Relaxed surfaces of TiHfSb (I4/mmm)

Miller indices refer to the conventional cell with roughly a = 4.0 Å, c = 15.1 Å. A slab's termination, or an adsorbate's site, needn't be the most stable one. Unless it was free, the lattice is the bulk crystal's, which may come from another functional.

A (110) slab (8 Hf, 8 Sb and 8 Ti atoms), relaxed in r2SCAN:
24
Lattice="5.5974 0 0 -2.7987 7.7093 0 0 0 26.1949" pbc="T T F"
Ti 1.998 0 8.098
Sb -0.082 2.025 8.625
Sb 2.717 5.684 8.625
Hf 2.7 2.788 9.117
Hf -0.099 4.922 9.117
Ti 4.01 0 10.04
Ti 1.24 0 10.443
Hf -0.009 2.743 11.558
Hf 2.79 4.967 11.558
Sb 2.797 2.035 11.809
Sb -0.002 5.674 11.809
Ti 4.319 0 12.968
Ti 1.521 0 13.227
Sb -0.002 2.035 14.386
Sb 2.797 5.674 14.386
Hf 2.79 2.743 14.637
Hf -0.009 4.967 14.637
Ti 4.038 0 15.752
Ti 1.212 0 16.154
Hf -0.099 2.788 17.078
Hf 2.7 4.922 17.078
Sb 2.717 2.025 17.57
Sb -0.082 5.684 17.57
Ti 4.797 0 18.097

A (112) slab (8 Hf, 8 Sb and 8 Ti atoms), relaxed in r2SCAN with the first 12 atoms held:
24
Lattice="5.5974 0 0 0 8.2016 0 0 0 24.1407" pbc="T T F"
Sb 2.799 0.949 10.131
Hf 0 1.639 10.381
Ti 1.399 6.769 10.755
Ti 4.198 6.769 10.755
Hf 2.799 3.697 11.129
Sb 0 4.388 11.379
Sb 0 8.195 12.761
Hf 2.799 0.684 13.012
Ti 1.399 5.814 13.386
Ti 4.198 5.814 13.386
Hf 0 2.742 13.759
Sb 2.799 3.433 14.01
Sb 0 2.073 7.342
Hf 2.799 2.639 7.99
Ti 1.282 7.838 8.213
Ti 4.315 7.838 8.213
Sb 2.799 5.44 8.476
Hf 0 4.798 8.589
Hf 0 7.785 15.551
Sb 2.799 7.143 15.665
Ti 1.282 4.745 15.928
Ti 4.315 4.745 15.928
Hf 2.799 1.742 16.151
Sb 0 2.308 16.798

A (116) slab (12 Hf, 12 Sb and 12 Ti atoms), relaxed in r2SCAN:
36
Lattice="5.5974 0 0 0 11.3986 0 0 0 26.6374" pbc="T T F"
Sb 2.799 4.148 7.673
Hf 0 3.873 7.991
Ti 1.352 6.403 8.76
Ti 4.246 6.403 8.76
Sb 0 8.896 8.943
Hf 2.799 1.797 9.582
Sb 0 1.707 9.839
Hf 2.799 9.012 9.894
Ti 1.414 4.189 10.432
Ti 4.183 4.189 10.432
Sb 2.799 6.536 11.155
Hf 0 10.598 11.339
Hf 0 7.178 11.437
Sb 2.799 11.201 11.758
Ti 1.406 2.165 12.379
Ti 4.191 2.165 12.379
Sb 0 4.582 12.893
Hf 2.799 8.654 13.109
Hf 2.799 4.927 13.528
Sb 0 8.999 13.745
Ti 1.406 0.017 14.258
Ti 4.191 0.017 14.258
Sb 2.799 2.379 14.879
Hf 0 6.403 15.2
Hf 0 2.983 15.298
Sb 2.799 7.045 15.482
Ti 1.414 9.391 16.206
Ti 4.183 9.391 16.206
Hf 2.799 4.568 16.743
Sb 0 0.475 16.799
Hf 2.799 0.385 17.055
Sb 0 4.685 17.695
Ti 1.352 7.177 17.878
Ti 4.246 7.177 17.878
Hf 0 9.707 18.647
Sb 2.799 9.432 18.964
